Cu2GaBTeSe3 (P1)

Cu2GaBTeSe3 was modelled from Cu2GaBSe4 (I-4; itself a constructed crystal) by replacing 25% of the Se by Te in an ordered pattern.

The geometry is from HSE06 (our DFT code, 420 eV cutoff). Values from r2SCAN (our DFT code) and the machine-learned potential PET-MAD-S 1.6 follow a separate relaxation.

Computing times, on virtual CPUs of a shared AMD EPYC server
Method | k-points | One run
HSE06 (our DFT code) | 3×3×3 | 1.8 min on 1 CPU
r2SCAN (our DFT code) | 6×6×6 | 3.8 min on 1 CPU
SCAN (GPAW) | 6×6×6 | not given
r2SCANh (VASP) | 3×3×3 | not given
PET-MAD-S 1.6 | n/a | under 1 s on 1 CPU
One run is the wall time to compute the 8-atom cell from scratch, at fixed geometry with those k-points, plus any analysis of its bands, orbitals and charges, which differs between methods. Semilocal runs correct the energies, forces and stresses of HSE06 (our DFT code) and r2SCANh (VASP) for a coarse k-mesh, and a single run's time leaves them out.

Spin-orbit coupling is left out of the properties listed below, though the crystal holds Te. The HSE06 k-mesh is coarse, which can put its gap about 0.05 eV off.

The crystal is triclinic (P1). Its primitive cell in JSON:
{"lattice_angstrom": [[-2.7909, 2.7597, 5.3049], [2.7626, -2.8564, 5.3398], [2.7908, 2.8565, -5.3543]], "species": ["B", "Cu", "Cu", "Ga", "Te", "Se", "Se", "Se"], "fractional": [[0.7557, 0.2577, 0.5222], [0.0193, 0.9893, 0.9936], [0.2341, 0.7369, 0.4802], [0.4906, 0.5124, 0.9965], [0.6466, 0.1356, 0.0511], [0.8547, 0.9204, 0.5035], [0.0831, 0.5902, 0.9513], [0.416, 0.3576, 0.5017]]}

At 0 K, HSE06 finds no imaginary vibration at the zone centre. Its HSE06 energy of mixing from Cu2GaBSe4 and Cu2GaBTe4 in the I-4 structure is +16 meV/atom.

Property | Method and value
Band gap (eV) | HSE06 gives 1.87, r2SCAN gives 1.12
Formation energy (eV/atom) | HSE06 gives −0.352, r2SCAN gives −0.288, PET-MAD-S 1.6 gives −0.300
Volume per atom (Å³) | HSE06 gives 20.75, r2SCAN gives 20.53, PET-MAD-S 1.6 gives 20.56
Bulk modulus (GPa) | PET-MAD-S 1.6 gives 69
Harmonic-mean electron mass (m_e) | r2SCAN gives 0.136

In HSE06 the gap is direct.